Relaxed structures: I41/amd TiO2(112) on C2221 Y3TaO7(010)

2 cells of TiO2(112) on 1 of Y3TaO7(010), with [1-31] along [001]; the film is strained by −1.7% and −3.7% in the plane and +3.1% along its normal. The learned potential PET-MAD placed the film on the substrate, for up to three pairs of terminations. DFT then relaxed up to 6 Å on each side of the interface, with the rest of the substrate held and the rest of the film rigid, and the same atoms of each slab alone.

The interface (120 O, 8 Ta, 32 Ti and 24 Y atoms), relaxed in r2SCAN+rVV10:
184
Lattice="7.4245 0 0 0 7.4513 0 0 0 56" pbc="T T F"
O 1.857 7.445 6.957
Y 1.898 1.614 8.236
Y 1.816 5.825 8.239
O 1.857 3.72 8.985
O 7.311 1.581 9.244
O 3.827 5.861 9.25
O 3.884 1.573 9.284
O 7.254 5.867 9.292
O 1.857 7.448 9.861
Ta 3.769 0.025 10.423
Ta 7.372 7.423 10.424
Y 0.109 3.518 10.506
Y 3.6 3.925 10.512
O 5.569 7.449 11.192
O 5.569 3.727 11.601
O 0.178 1.525 11.797
O 3.531 5.932 11.802
O 3.42 1.295 11.885
O 1.853 3.727 11.864
O 0.297 6.171 11.894
Y 5.521 1.727 12.899
Y 5.618 5.725 12.898
Y 1.804 1.944 13.265
Y 1.91 5.505 13.27
O 5.568 0 14.266
O 1.856 0 14.368
O 3.9 2.202 14.431
O 7.117 2.353 14.384
O 4.02 5.098 14.384
O 7.236 5.249 14.431
O 1.856 3.726 15.014
Y 3.712 0.195 15.719
Ta 0 3.718 15.719
Ta 3.712 3.733 15.719
Y 0 7.256 15.719
O 5.568 3.726 16.423
O 3.524 2.202 17.007
O 0.188 5.249 17.007
O 5.568 0 17.07
O 0.308 2.353 17.054
O 3.405 5.098 17.054
O 1.856 0 17.172
Y 5.622 1.991 18.152
Y 5.515 5.46 18.152
Y 1.91 1.735 18.52
Y 1.802 5.716 18.52
O 5.568 3.726 19.5
O 4.02 1.372 19.617
O 1.856 3.726 19.601
O 7.117 6.079 19.617
O 7.236 1.524 19.664
O 3.9 5.928 19.664
O 1.856 0 20.248
Ta 3.712 0.008 20.952
Y 0 3.531 20.952
Y 3.712 3.921 20.952
Ta 0 7.444 20.952
O 5.568 0 21.657
O 0.188 1.524 22.24
O 3.524 5.928 22.24
O 3.405 1.372 22.287
O 5.568 3.726 22.303
O 0.308 6.079 22.287
O 1.856 3.726 22.405
Y 5.508 1.779 23.372
Y 5.633 5.671 23.376
Y 1.786 2.009 23.774
Y 1.923 5.442 23.775
O 7.082 2.549 24.722
O 5.572 0.003 24.753
O 4.053 4.928 24.755
O 3.884 2.192 24.88
O 7.262 5.258 24.861
O 1.869 -0.001 25.019
O 1.857 3.721 25.559
Y 3.83 0.247 26.123
Y 7.326 7.199 26.125
Ta 0.015 3.726 26.246
Ta 3.691 3.72 26.25
O 5.565 3.729 26.954
O 0.168 2.092 27.271
O 3.531 5.326 27.323
O 0.053 5.332 27.423
O 3.667 2.122 27.463
O 5.586 7.426 27.547
Y 5.742 1.952 28.487
Y 5.395 5.459 28.47
O 5.984 3.782 29.879
O 0.092 1.654 30.237
O 5.01 0.638 30.289
O 1.216 4.5 30.285
O 3.868 5.567 30.294
Ti 7.324 3.478 31.038
Ti 2.719 4.459 31.332
Ti 3.898 7.099 31.395
Ti 6.6 0.71 31.461
O 1.54 3.138 32.312
O 6.325 2.144 32.414
O 2.587 5.858 32.412
O 2.925 0.839 32.54
O 3.993 3.51 32.543
O 5.284 6.874 32.46
O 6.668 4.565 32.602
O 0.317 7.182 32.589
Ti 2.688 2.527 33.559
Ti 5.562 3.31 33.709
Ti 6.52 6.083 33.7
Ti 1.913 7.106 33.722
O 1.614 1.228 34.664
O 4.366 2.171 34.666
O 5.327 4.911 34.697
O 0.67 5.928 34.708
O 2.091 3.626 35.046
O 6.768 2.661 35.075
O 3.06 6.392 35.062
O 5.827 7.314 35.083
Ti 5.519 1.528 36.069
Ti 0.986 2.361 36.074
Ti 1.806 5.254 36.069
Ti 4.698 6.086 36.074
O 4.425 0.263 37.092
O 7.141 1.267 37.098
O 0.712 3.989 37.092
O 3.428 4.993 37.098
O 2.116 1.658 37.454
O 4.829 2.663 37.457
O 5.828 5.383 37.454
O 1.116 6.389 37.457
Ti 0.843 0.561 38.474
Ti 3.735 1.393 38.479
Ti 4.555 4.287 38.474
Ti 0.022 5.119 38.479
O 2.465 0.3 39.504
O 3.461 3.022 39.498
O 6.177 4.026 39.504
O 7.173 6.747 39.498
O 4.864 0.69 39.86
O 0.153 1.696 39.863
O 1.152 4.416 39.86
O 3.865 5.422 39.863
Ti 6.483 0.426 40.885
Ti 7.303 3.319 40.88
Ti 2.771 4.152 40.885
Ti 3.591 7.045 40.88
O 6.209 2.054 41.904
O 1.501 3.058 41.91
O 2.497 5.78 41.904
O 5.213 6.784 41.91
O 2.901 0.729 42.269
O 3.901 3.449 42.265
O 6.613 4.454 42.269
O 0.189 7.174 42.265
Ti 2.627 2.352 43.286
Ti 5.519 3.185 43.291
Ti 6.339 6.078 43.286
Ti 1.807 6.91 43.291
O 1.517 1.109 44.296
O 4.278 2.064 44.296
O 5.229 4.835 44.296
O 0.566 5.789 44.296
O 6.678 2.542 44.664
O 1.998 3.514 44.664
O 2.966 6.268 44.664
O 5.71 7.24 44.664
Ti 5.454 1.362 45.671
Ti 0.823 2.292 45.681
Ti 1.742 5.088 45.671
Ti 4.535 6.017 45.681
O 4.375 0.169 46.762
O 7.057 1.201 46.761
O 0.663 3.895 46.762
O 3.345 4.926 46.761
O 2.051 1.631 46.967
O 4.803 2.591 46.964
O 5.763 5.357 46.967
O 1.091 6.317 46.964
Ti 0.833 0.261 48.023
Ti 3.442 1.373 48.031
Ti 4.545 3.987 48.023
Ti 7.154 5.098 48.031
O 2.425 0.276 49.029
O 3.454 2.967 49.029
O 6.138 4.002 49.029
O 7.166 6.693 49.029

The strained slab of I41/amd TiO2(112) alone (64 O and 32 Ti atoms), relaxed in r2SCAN+rVV10:
96
Lattice="7.4245 0 0 0 7.4513 0 0 0 32" pbc="T T F"
O 4.937 0.732 6.654
O 0.183 1.78 6.655
O 1.225 4.457 6.654
O 3.895 5.505 6.655
Ti 0.192 3.372 7.645
Ti 3.905 7.097 7.645
Ti 6.525 0.747 7.651
Ti 2.813 4.472 7.651
O 6.273 2.123 8.736
O 1.565 3.12 8.735
O 2.56 5.848 8.735
O 5.277 6.846 8.735
O 2.946 0.839 8.896
O 4.002 3.507 8.899
O 6.658 4.565 8.896
O 0.29 7.233 8.899
Ti 2.804 2.451 9.996
Ti 5.614 3.365 10.004
Ti 6.517 6.177 9.996
Ti 1.902 7.09 10.004
O 1.633 1.216 11.012
O 4.379 2.185 11.01
O 5.346 4.942 11.012
O 0.667 5.911 11.01
O 6.776 2.672 11.384
O 2.121 3.619 11.384
O 3.064 6.397 11.384
O 5.833 7.344 11.384
Ti 5.53 1.54 12.388
Ti 0.998 2.373 12.393
Ti 1.818 5.266 12.388
Ti 4.71 6.098 12.393
O 4.436 0.275 13.412
O 7.152 1.279 13.418
O 0.724 4.001 13.412
O 3.44 5.005 13.418
O 2.128 1.669 13.773
O 4.84 2.675 13.777
O 5.84 5.395 13.773
O 1.128 6.401 13.777
Ti 0.854 0.573 14.794
Ti 3.746 1.405 14.799
Ti 4.566 4.298 14.794
Ti 0.034 5.131 14.799
O 2.476 0.312 15.823
O 3.473 3.034 15.818
O 6.189 4.037 15.823
O 7.185 6.759 15.818
O 4.876 0.702 16.179
O 0.164 1.708 16.182
O 1.164 4.428 16.179
O 3.877 5.434 16.182
Ti 6.495 0.438 17.205
Ti 7.315 3.331 17.199
Ti 2.783 4.164 17.205
Ti 3.603 7.057 17.199
O 6.221 2.066 18.223
O 1.512 3.07 18.229
O 2.509 5.792 18.223
O 5.225 6.796 18.229
O 2.913 0.741 18.588
O 3.913 3.461 18.585
O 6.625 4.466 18.588
O 0.2 7.186 18.585
Ti 2.639 2.364 19.605
Ti 5.531 3.196 19.61
Ti 6.351 6.09 19.605
Ti 1.819 6.922 19.61
O 1.529 1.121 20.616
O 4.29 2.076 20.616
O 5.241 4.847 20.616
O 0.578 5.801 20.616
O 6.69 2.554 20.984
O 2.01 3.526 20.983
O 2.978 6.279 20.984
O 5.722 7.252 20.983
Ti 5.466 1.374 21.991
Ti 0.835 2.304 22
Ti 1.754 5.099 21.991
Ti 4.547 6.029 22
O 4.387 0.181 23.081
O 7.069 1.213 23.08
O 0.675 3.907 23.081
O 3.357 4.938 23.08
O 2.063 1.643 23.287
O 4.815 2.603 23.284
O 5.775 5.368 23.287
O 1.103 6.329 23.284
Ti 0.845 0.273 24.342
Ti 4.557 3.999 24.342
Ti 3.453 1.385 24.35
Ti 7.166 5.11 24.35
O 2.437 0.288 25.348
O 3.466 2.979 25.348
O 6.149 4.013 25.348
O 7.178 6.705 25.348
